Relaxed structures: BiOBr on ZrSe2

In the stack, the two sheets are strained by up to about 3% to share a cell.

The stack (Bi20Br20O20Se24Zr12), relaxed in r2SCAN+rVV10:
96
Lattice="7.6955 0 0 0 19.6097 0 0 0 26.2809" pbc="T T F"
Se 0 2.188 7.008
Se 3.848 2.188 7.008
Se 1.924 5.457 7.012
Se 5.772 5.457 7.012
Se 0 8.723 7.009
Se 3.848 8.723 7.009
Se 1.925 11.993 7.005
Se 5.772 11.993 7.005
Se 0 15.259 7
Se 3.848 15.259 7
Se 1.924 18.532 7.005
Se 5.772 18.532 7.005
Zr 0.001 -0.001 8.565
Zr 3.848 -0.001 8.565
Zr 1.924 3.266 8.573
Zr 5.772 3.266 8.573
Zr 0.001 6.538 8.572
Zr 3.848 6.538 8.572
Zr 1.924 9.808 8.569
Zr 5.772 9.808 8.569
Zr 0.001 13.077 8.562
Zr 3.848 13.077 8.562
Zr 1.924 16.339 8.561
Zr 5.772 16.339 8.561
Se 1.926 1.077 10.136
Se 5.774 1.077 10.136
Se -0.001 4.346 10.131
Se 3.847 4.346 10.131
Se 1.925 7.618 10.139
Se 5.773 7.618 10.139
Se 3.845 10.892 10.118
Se 7.693 10.892 10.118
Se 1.928 14.154 10.128
Se 5.776 14.154 10.128
Se 3.844 17.416 10.108
Se 7.692 17.416 10.108
Br 0.306 2.132 13.567
Br 4.154 2.132 13.567
Br 0.309 6.056 13.572
Br 4.157 6.056 13.572
Br 0.315 9.963 13.586
Br 4.162 9.963 13.586
Br 0.304 13.896 13.571
Br 4.151 13.896 13.571
Br 0.317 17.827 13.597
Br 4.164 17.827 13.597
Bi 2.233 0.173 15.172
Bi 6.081 0.173 15.172
Bi 2.234 4.092 15.169
Bi 6.082 4.092 15.169
Bi 2.233 8.012 15.17
Bi 6.081 8.012 15.17
Bi 2.234 11.936 15.173
Bi 6.082 11.936 15.173
Bi 2.233 15.856 15.174
Bi 6.081 15.856 15.174
O 0.311 0.171 16.445
O 4.159 0.171 16.445
O 2.233 2.132 16.419
O 6.081 2.132 16.419
O 0.308 4.092 16.442
O 4.156 4.092 16.442
O 2.233 6.05 16.42
O 6.081 6.05 16.42
O 0.31 8.014 16.445
O 4.158 8.014 16.445
O 2.235 9.976 16.42
O 6.083 9.976 16.42
O 0.309 11.938 16.442
O 4.157 11.938 16.442
O 2.232 13.897 16.419
O 6.079 13.897 16.419
O 0.309 15.855 16.442
O 4.157 15.855 16.442
O 2.235 17.818 16.421
O 6.082 17.818 16.421
Bi 0.309 2.132 17.692
Bi 4.157 2.132 17.692
Bi 0.309 6.053 17.691
Bi 4.157 6.053 17.691
Bi 0.31 9.973 17.691
Bi 4.158 9.973 17.691
Bi 0.31 13.896 17.693
Bi 4.157 13.896 17.693
Bi 0.31 17.82 17.691
Bi 4.158 17.82 17.691
Br 2.235 0.17 19.288
Br 6.083 0.17 19.288
Br 2.233 4.093 19.288
Br 6.081 4.093 19.288
Br 2.234 8.015 19.288
Br 6.082 8.015 19.288
Br 2.233 11.937 19.288
Br 6.081 11.937 19.288
Br 2.234 15.857 19.287
Br 6.082 15.857 19.288
